Relaxed structures: Si0.625Ge0.28125Sn0.09375/Si0.46875Ge0.53125 on Si0.46875Ge0.53125(001)

Each layer is strained to the substrate's lattice, and an alloy is one quasirandom cell.

Bulk Si0.625Ge0.28125Sn0.09375, strained in its (001) plane (9 Ge, 20 Si and 3 Sn atoms), relaxed in r2SCAN+rVV10:
32
Lattice="7.8461 0 0 0 7.8461 0 0 0 11.2494" pbc="T T T"
Si 3.921 3.963 0.705
Ge 3.926 7.801 0.699
Ge 0.002 0.005 0.928
Si 0.004 3.919 0.936
Si 5.829 3.92 2.131
Si 5.829 0.006 2.169
Si 2.02 3.949 2.152
Si 2.021 7.822 2.19
Si 5.742 1.969 3.444
Si 2.1 1.972 3.452
Si 1.984 5.875 3.56
Ge 5.865 5.88 3.555
Si 3.928 1.97 4.903
Sn 7.837 1.968 4.896
Si 0.026 5.877 4.934
Si 3.898 5.879 4.927
Si 3.92 0 6.225
Si 3.943 3.925 6.246
Si 7.824 4.036 6.388
Si 0.005 7.733 6.368
Ge 2.014 0.004 7.681
Ge 2.011 3.918 7.672
Si 5.832 3.97 7.664
Ge 5.832 7.797 7.673
Ge 5.804 1.994 9.028
Si 2.051 1.967 9.05
Ge 2.087 5.877 9.107
Si 5.748 5.851 9.075
Ge 3.901 1.99 10.545
Sn 0.026 1.989 10.563
Si 3.951 5.853 10.553
Sn 7.812 5.858 10.57

A superlattice of the two layers (40 Ge, 52 Si and 4 Sn atoms), relaxed in r2SCAN:
96
Lattice="7.8461 0 0 0 7.8461 0 0 0 33.4822" pbc="T T T"
Si 3.929 3.946 0.733
Ge 3.914 7.819 0.734
Ge 0.009 0.009 0.809
Si 7.841 3.916 0.801
Si 1.984 3.938 2.107
Si 5.863 3.925 2.1
Si 5.86 7.845 2.132
Si 1.987 7.833 2.169
Si 2.07 1.978 3.428
Si 5.772 1.967 3.404
Si 1.96 5.87 3.514
Ge 5.891 5.88 3.525
Si 3.932 1.971 4.844
Sn 7.833 1.969 4.894
Si 0.03 5.876 4.919
Si 3.896 5.876 4.868
Si 3.919 0 6.174
Si 3.945 3.925 6.198
Si 7.824 4.039 6.373
Si 0.006 7.73 6.351
Ge 2.023 0.003 7.648
Ge 2.018 3.918 7.641
Si 5.826 3.972 7.632
Ge 5.825 7.795 7.64
Si 2.054 1.966 9.02
Ge 5.8 1.995 8.997
Si 5.746 5.85 9.045
Ge 2.091 5.878 9.079
Sn 0.026 1.988 10.536
Ge 3.9 1.991 10.518
Si 3.953 5.853 10.524
Sn 7.81 5.858 10.544
Si 3.92 3.965 11.926
Ge 3.931 7.8 11.919
Ge 7.842 0.004 12.158
Si 0.008 3.92 12.163
Si 5.821 0.008 13.406
Si 5.824 3.918 13.351
Si 2.026 3.954 13.384
Si 2.027 7.817 13.406
Si 2.112 1.963 14.665
Si 5.733 1.978 14.68
Si 1.991 5.885 14.797
Ge 5.857 5.87 14.782
Sn 0.004 1.967 16.089
Si 3.917 1.968 16.139
Si 0.019 5.88 16.144
Si 3.905 5.88 16.172
Ge 3.948 0.005 17.533
Ge 3.896 3.92 17.544
Ge 0.028 4.026 17.63
Ge 7.818 7.743 17.62
Si 5.861 0.003 18.986
Si 1.984 3.942 18.981
Ge 5.862 3.919 19.002
Ge 1.983 7.827 18.983
Si 5.864 1.929 20.351
Ge 1.981 1.992 20.36
Ge 2.013 5.852 20.41
Ge 5.834 5.919 20.407
Si 3.949 1.96 21.738
Ge 7.816 1.96 21.758
Si 3.925 5.884 21.831
Ge 7.845 5.884 21.802
Si 3.9 0.023 23.111
Si 3.957 3.899 23.112
Si 0.024 0.014 23.16
Si 7.813 3.908 23.16
Si 1.976 0.036 24.486
Ge 5.871 0.031 24.494
Ge 1.975 3.887 24.489
Si 5.871 3.891 24.496
Si 1.99 1.931 25.88
Si 5.856 1.988 25.88
Ge 1.992 5.918 25.877
Ge 5.852 5.855 25.876
Ge 0 1.959 27.23
Si 3.923 1.96 27.232
Si 3.927 5.888 27.281
Ge 7.84 5.888 27.286
Ge 3.961 0.014 28.645
Ge 3.895 3.911 28.632
Ge 7.807 0.02 28.704
Ge 0.027 3.905 28.69
Ge 1.976 0.009 30.068
Si 5.867 0.036 30.104
Si 1.977 3.913 30.058
Ge 5.869 3.887 30.076
Si 5.85 1.947 31.488
Ge 1.998 1.996 31.477
Ge 1.984 5.85 31.455
Ge 5.861 5.902 31.46
Si 3.921 5.857 32.844
Si 3.943 1.986 32.878
Ge 7.825 1.989 32.861
Ge 0.001 5.859 32.885
